Computed properties of HfVSb (I4/mmm)

HfVSb was built from ZrVSb (I4/mmm; itself a constructed crystal) by replacing Zr by Hf.

How was it computed?
Structure relaxed by r2SCAN in our DFT code. Relaxed separately: the hybrid HSE06 (our DFT code), PBEsol (our DFT code) and the hybrid HISS+SOC (our DFT code).

Computing times, on virtual CPUs of a shared AMD EPYC server
Method | k-points | One run
r2SCAN (our DFT code) | 9×9×9 | 51 s on 1 CPU
r2SCAN (VASP) | 9×9×9 | not given
PBEsol (our DFT code) | 9×9×9 | 35 s on 1 CPU
rSCAN (VASP) | 9×9×9 | not given
MS0 (VASP) | 9×9×9 | not given
HSE06 (our DFT code) | 7×7×7 | 38 s on 6 CPUs
HISS+SOC (our DFT code) | 7×7×7 | 4.7 min on 16 CPUs
PBEsol+DMFT (w2dynamics) | 10×10×10 | not given
One run is the wall time to compute the 6-atom cell from scratch, at fixed geometry with those k-points, plus any analysis of its bands, orbitals and charges, which differs between methods. DMFT's k-points and times are for primitive cells, which can have fewer atoms, and one run covers its bands and all the iterations of its loop.

HSE06 tends to make a metal's bands too wide and its moments too large, so a GGA is often nearer to measurement. HISS+SOC tends to make a metal's bands too wide and its moments too large, so a GGA is often nearer to measurement. HISS is a doubly range-separated hybrid on PBE, with exact exchange only at middle range. The density of states is a broadened average over interpolated bands, and can be 20% or more from the value at the Fermi level itself.

Where are the atoms?
The crystal is tetragonal (I4/mmm). Its primitive cell in fractional coordinates:
a, b, c = 4.045, 4.045, 7.59 Å; α, β, γ = 105.45°, 105.45°, 90°
V 0 0.5 0
V 0.5 0 0
Hf 0.8419 0.8419 0.6837
Hf 0.1581 0.1581 0.3163
Sb 0.6339 0.6339 0.2678
Sb 0.3661 0.3661 0.7322

What does the calculation predict?
Property | r2SCAN | HSE06 | PBEsol | HISS+SOC
Formation energy (eV/atom) | −0.415 | −0.498 | −0.377 | n/a
Volume per atom (Å³) | 19.17 | 18.96 | 18.72 | 18.83
Bulk modulus (GPa) | 132 | 141 | 136 | n/a
Density of states at E_F (states/eV per atom) | 0.51 | 0.37 | 0.55 | 0.16
Shear modulus (GPa) | 48 | n/a | 45 | n/a
Debye temperature from elasticity (K) | 271 | n/a | 263 | n/a
Highest phonon at Γ (cm⁻¹) | n/a | 307 | 302 | n/a

It has no band gap in r2SCAN, and the states at the Fermi level are mainly V d and Hf d. It has none in HSE06 or HISS+SOC either. Dynamical mean-field theory (PBEsol+DMFT in w2dynamics; U = 4.9 eV and J = 0.64 eV on V d; a static U of 2 eV on Sb p) describes the paramagnet at 600 K. Such results depend on U and J, and some true Mott insulators stay metals. The paramagnet is a Fermi liquid. It has a mass enhancement of 1.2 and no large unscreened d moment.

What is known of its stability?
At 0 K, PBEsol finds no imaginary vibration at the zone centre, though the machine-learned potential PET-MAD-S 1.6 finds a vibration that is very soft or unstable.